Relaxed structures from a DFT study of the Al-terminated θ-CuAl2(110) / 3.3 N atoms per nm² / Al2-terminated θ-CuAl2(110) junction

They can include metastable forms and reference structures, such as a clean host or a free molecule. Learned potentials proposed many of the starting structures, and made any amorphous part.

One of the parted halves (Al35Cu18N2), relaxed in r2SCAN with the first 21 atoms held:
55
Lattice="8.3567 0 0 -4.0468 7.3115 0 0 0 36" pbc="T T F"
Al 3.536 1.273 6.5
Al -0.599 3.71 6.5
Al 3.624 6.147 6.5
Cu 1.425 0.054 7.27
Cu -0.642 1.273 7.27
Cu 5.647 2.492 7.27
Cu 3.58 3.71 7.27
Cu 1.513 4.929 7.27
Cu -0.555 6.147 7.27
Al 5.603 0.054 8.041
Al 1.469 2.492 8.041
Al -2.666 4.929 8.041
Al 0 0 9.392
Al 2.85 0.109 9.392
Al 4.222 2.437 9.392
Al -1.285 2.546 9.392
Al 0.088 4.874 9.392
Al 2.937 4.983 9.392
Al 5.603 0.054 10.744
Al 1.469 2.492 10.744
Al -2.666 4.929 10.744
Cu 1.431 0.062 11.533
Cu -0.654 1.274 11.495
Cu 5.655 2.494 11.498
Cu 3.585 3.713 11.485
Cu 1.507 4.928 11.49
Cu -0.549 6.142 11.5
Al 3.56 1.279 12.233
Al 3.608 6.146 12.208
Al -0.614 3.712 12.293
Al 0.729 1.481 13.54
Al 2.227 3.739 13.608
Al 4.989 3.683 13.64
Al -1.961 5.977 13.55
Al 0.899 6.226 13.617
Al 6.285 1.265 13.666
Al 3.627 1.295 14.901
Al 3.538 6.185 14.887
Al -0.641 3.706 15.131
Cu 1.392 0.101 15.391
Cu 1.5 4.882 15.725
Cu -0.556 6.16 15.682
Cu -0.671 1.306 15.813
Cu 3.611 3.784 15.795
Cu 5.6 2.486 15.953
Al 1.574 2.424 16.345
Al -2.684 5.08 16.426
Al 1.496 7.193 16.621
Al -1.403 7.145 17.654
Al 3.434 5.471 17.886
N -3.14 6.315 17.928
N 2.131 1.605 18.082
Al 0.346 0.842 18.169
Al 3.682 2.748 18.16
Al 6.283 1.737 18.296

One of the parted halves (Al31Cu18), relaxed in r2SCAN with the first 27 atoms held:
49
Lattice="8.3567 0 0 -4.0468 7.3115 0 0 0 36" pbc="T T F"
Cu 1.424 0.069 24.334
Cu -0.644 1.288 24.334
Cu 5.646 2.507 24.334
Cu 3.579 3.725 24.334
Cu 1.511 4.944 24.334
Cu -0.556 6.162 24.334
Al 5.602 0.069 25.105
Al 1.467 2.507 25.105
Al -2.667 4.944 25.105
Al -0.001 0.015 26.456
Al 2.848 0.124 26.456
Al 4.221 2.452 26.456
Al -1.286 2.561 26.456
Al 0.087 4.889 26.456
Al 2.936 4.998 26.456
Al 5.602 0.069 27.808
Al 1.467 2.507 27.808
Al -2.667 4.944 27.808
Cu 1.424 0.069 28.578
Cu -0.644 1.288 28.578
Cu 5.646 2.507 28.578
Cu 3.579 3.725 28.578
Cu 1.511 4.944 28.578
Cu -0.556 6.162 28.578
Al 3.535 1.288 29.348
Al -0.6 3.725 29.348
Al 3.622 6.162 29.348
Al -0.592 3.739 18.59
Al 1.523 2.493 19.555
Al -2.705 4.986 19.556
Al 5.611 0.083 19.697
Cu -0.613 1.367 20.059
Cu 5.702 2.572 20.058
Cu 1.473 4.907 20.059
Cu -0.569 6.112 20.06
Cu 1.432 0.084 20.155
Cu 3.587 3.74 20.154
Al 3.556 1.294 20.8
Al 3.618 6.183 20.799
Al -0.593 3.74 21.18
Al 0.774 1.335 22.24
Al 6.304 1.261 22.217
Al 2.166 3.695 22.236
Al 5 3.769 22.24
Al -1.966 6.131 22.236
Al 0.863 6.207 22.22
Al 3.526 1.295 23.548
Al 3.632 6.158 23.548
Al -0.6 3.725 23.731
